Relaxed crystal structures

Tl7S5 (C2/m), relaxed in r2SCAN:
{"group": "C2/m", "cell": {"a": 14.287, "b": 4.27, "c": 12.182, "beta": 107.71}, "sites": [["Tl", "2a", 0, 0, 0], ["Tl", "4i", 0.1596, 0, 0.55], ["Tl", "4i", 0.2545, 0, 0.8584], ["Tl", "4i", 0.4747, 0, 0.713], ["S", "2d", 0, 0.5, 0.5], ["S", "4i", 0.1402, 0, 0.2906], ["S", "4i", 0.378, 0, 0.0997]]}
